Relaxed point defects in InAgZn2Te4 (I-42m)

Each is one defect in a periodic cell, named by the atoms that it adds and removes. Nearby atoms may have rearranged, and its site needn't be the most stable one. Unless it was free, the lattice is the bulk crystal's, which may come from another functional.

One interstitial H atom (Ag6HIn6Te24Zn12, charge +1), loosely relaxed in r2SCAN:
49
Lattice="3.1484 -9.4452 -6.2986 3.1484 9.4452 -6.2986 9.4452 -3.1484 6.2986" pbc="T T T"
Zn 6.309 -3.154 -9.457
Te 8.045 1.796 -8.156
Te 7.85 -4.716 -7.971
Te 4.704 -1.548 -8.038
Te 4.733 4.802 -7.953
Te 11.057 -1.526 -7.949
H 7.021 0.8 -7.166
In 3.153 -9.403 -6.309
Ag 6.288 -6.27 -6.297
In 9.453 -3.141 -6.312
Ag 5.969 -0.299 -6
Te 7.868 -7.823 -4.64
Te 4.736 -4.682 -4.646
Te 11.032 -4.709 -4.619
Te 7.904 -1.56 -4.582
Te 14.14 -1.529 -4.63
Te 4.711 1.643 -4.587
Te 11.058 1.58 -4.588
Te 7.836 4.804 -4.593
Te 4.721 7.882 -4.621
Zn 6.395 -9.518 -3.242
Zn 9.454 -6.274 -3.154
Zn 3.038 -6.155 -3.244
Zn 12.558 -3.088 -3.164
Zn 6.276 -3.118 -3.129
Zn 3.133 0.031 -3.138
Zn 9.444 0.056 -3.115
Zn 6.315 3.188 -3.118
Te 11.002 -7.859 -1.691
Te 7.892 -4.673 -1.686
Te 10.993 -1.555 -1.674
Te 4.705 -1.549 -1.682
Te 1.591 1.629 -1.679
Te 7.894 1.636 -1.664
Te 11.001 4.746 -1.67
Ag 9.458 -9.389 0
In 12.558 -6.256 -0.013
Ag 3.159 -3.089 0.002
Ag 9.439 -3.108 0.003
In 6.313 0.021 -0.008
In 12.57 0.044 -0.012
Ag 9.452 3.192 0.007
In 6.393 -6.162 0.133
Te 10.996 -4.664 1.676
Te 7.886 -1.558 1.684
Te 10.995 1.623 1.675
Zn 9.448 0.028 3.145
Zn 9.448 -6.239 3.169
Zn 6.311 -3.104 3.167

One interstitial H atom (Ag6HIn6Te24Zn12, charge -1), loosely relaxed in r2SCAN:
49
Lattice="3.1484 -9.4452 -6.2986 3.1484 9.4452 -6.2986 9.4452 -3.1484 6.2986" pbc="T T T"
Zn 6.233 -3.148 -9.42
Zn 9.452 -0.089 -9.387
Te 4.769 4.663 -8.066
Te 7.865 -4.694 -7.977
Te 11.079 -1.578 -7.92
Te 4.675 -1.539 -7.95
Te 7.924 1.463 -7.873
Ag 6.191 6.251 -6.356
Ag 6.291 -6.239 -6.341
In 9.422 -3.113 -6.261
Ag 6.215 0.001 -6.251
Ag 12.522 0.084 -6.245
In 9.436 3.171 -6.247
In 3.301 -9.21 -6.061
H 4.524 -7.956 -4.902
Te 7.782 -7.858 -4.604
Te 10.972 -4.741 -4.581
Te 4.763 -4.643 -4.63
Te 7.835 -1.516 -4.577
Te 4.695 1.629 -4.619
Te 7.838 4.793 -4.616
Te 4.733 7.779 -4.558
Te 13.977 -1.531 -4.535
Te 11.02 1.64 -4.527
Zn 3.82 -6.991 -3.811
Zn 3.111 0.032 -3.186
Zn 6.293 3.185 -3.16
Zn 9.381 -6.321 -3.141
Zn 6.272 -3.094 -3.099
Zn 12.48 -3.133 -3.08
Zn 9.431 0.045 -3.109
Zn 9.477 6.25 -3.077
Zn 12.595 3.181 -2.944
Te 1.582 1.659 -1.753
Te 10.966 -7.879 -1.662
Te 7.853 -4.695 -1.661
Te 4.649 -1.549 -1.657
Te 10.941 -1.543 -1.595
Te 7.864 1.649 -1.647
Te 11.105 4.847 -1.556
In 12.53 -6.274 0.03
Ag 9.387 -3.137 0.046
In 6.247 0.046 0.005
In 12.6 0.134 -0.023
Ag 9.454 3.262 -0.028
Te 10.946 -4.701 1.715
Te 7.812 -1.564 1.689
Te 10.939 1.636 1.681
Zn 9.395 0.018 3.121

One interstitial H atom (Ag12HIn12Te48Zn24, atomic moments summing to 0.7 μB), relaxed in r2SCAN:
97
Lattice="-9.4452 -9.4452 -6.2986 9.4452 -9.4452 -6.2986 6.2968 -6.2968 12.5973" pbc="T T T"
Zn 0.638 -16.215 -10.061
Te -1.463 -14.286 -8.098
Te 1.646 -17.425 -7.962
Te 4.764 -14.169 -7.986
In -3.093 -15.675 -6.352
Ag -0.066 -12.683 -6.369
In 3.158 -15.737 -6.31
Ag 6.292 -12.608 -6.281
In -3.112 -9.503 -6.312
In 3.173 -9.43 -6.281
Te 7.878 -7.887 -4.663
Te 1.578 -20.448 -4.641
Te 4.751 -17.322 -4.627
Te 1.558 -14.156 -4.643
Te 7.888 -14.149 -4.629
Te -1.533 -11.091 -4.626
Te -7.834 -11.029 -4.621
Te 4.763 -11.028 -4.607
Te -4.656 -7.895 -4.595
Te 1.559 -7.872 -4.605
Zn 3.161 -18.889 -3.163
Zn 0.014 -15.766 -3.178
Zn 6.321 -15.726 -3.176
Zn -3.125 -12.657 -3.16
Zn 3.155 -12.611 -3.168
Zn 9.466 -12.576 -3.153
Zn 0.008 -9.492 -3.151
Zn -6.194 -9.509 -3.126
Zn 6.329 -9.443 -3.11
Zn -3.088 -6.315 -3.131
Zn 3.173 -6.34 -3.139
Te 4.72 -20.487 -1.691
Te 1.601 -17.318 -1.69
Te 7.897 -17.287 -1.704
Te -1.576 -14.245 -1.673
Te 4.72 -14.191 -1.689
Te -4.64 -11.068 -1.662
Te 1.601 -11.035 -1.674
Te 7.893 -11.021 -1.654
Te -1.563 -7.923 -1.662
Te 4.73 -7.902 -1.652
Te 1.618 -4.75 -1.66
Ag 3.162 -22.03 0.002
In 6.237 -18.803 -0.05
Ag 3.155 -15.743 -0.023
Ag 9.438 -15.733 -0.021
In -0.006 -12.623 -0.008
In 6.276 -12.604 0.024
Ag -3.145 -9.453 0.013
Ag 3.166 -9.472 -0.002
Ag 9.428 -9.435 0.014
In 0.027 -6.339 0.024
Ag 3.161 -3.172 0.024
In -0.03 -0.075 -0.044
H 8.026 -23.152 1.286
Te 7.913 -20.201 1.703
Te 4.669 -17.297 1.702
Te 11.029 -17.254 1.665
Te -4.681 -14.187 1.663
Te 1.603 -14.196 1.667
Te 7.892 -14.196 1.678
Te -1.567 -11.008 1.677
Te 4.67 -11.035 1.722
Te 1.594 -7.957 1.712
Te 7.86 -7.887 1.671
Te 4.708 -4.751 1.69
Zn 0.052 -15.804 3.105
Zn 6.312 -15.778 3.145
Zn 12.631 -15.729 3.141
Zn -3.134 -12.582 3.122
Zn 9.47 -12.593 3.125
Zn 6.293 -9.463 3.146
Zn 3.208 -18.976 3.228
Zn 9.545 -18.774 3.237
Zn 3.107 -12.628 3.216
Zn 0.017 -9.514 3.216
Zn 3.144 -6.338 3.152
Te -1.583 -14.232 4.533
Te 1.569 -17.374 4.622
Te 4.754 -14.183 4.62
Te 11.058 -14.149 4.614
Te 7.871 -11.054 4.602
Te 4.696 -7.926 4.64
Te 1.565 -4.75 4.608
Te 7.862 -17.328 4.674
Te 1.442 -11.183 4.772
Ag 6.327 -12.627 6.281
In 3.109 -9.513 6.33
In 9.474 -9.486 6.291
Ag 6.28 -6.359 6.291
In 3.155 -3.17 6.288
Ag -0.269 -12.769 6.502
Te 4.772 -11.069 7.969
Te 11.049 -11.057 7.996
Te 7.868 -7.896 7.961
Zn 6.339 -9.49 9.455
Te 4.697 -7.95 10.878
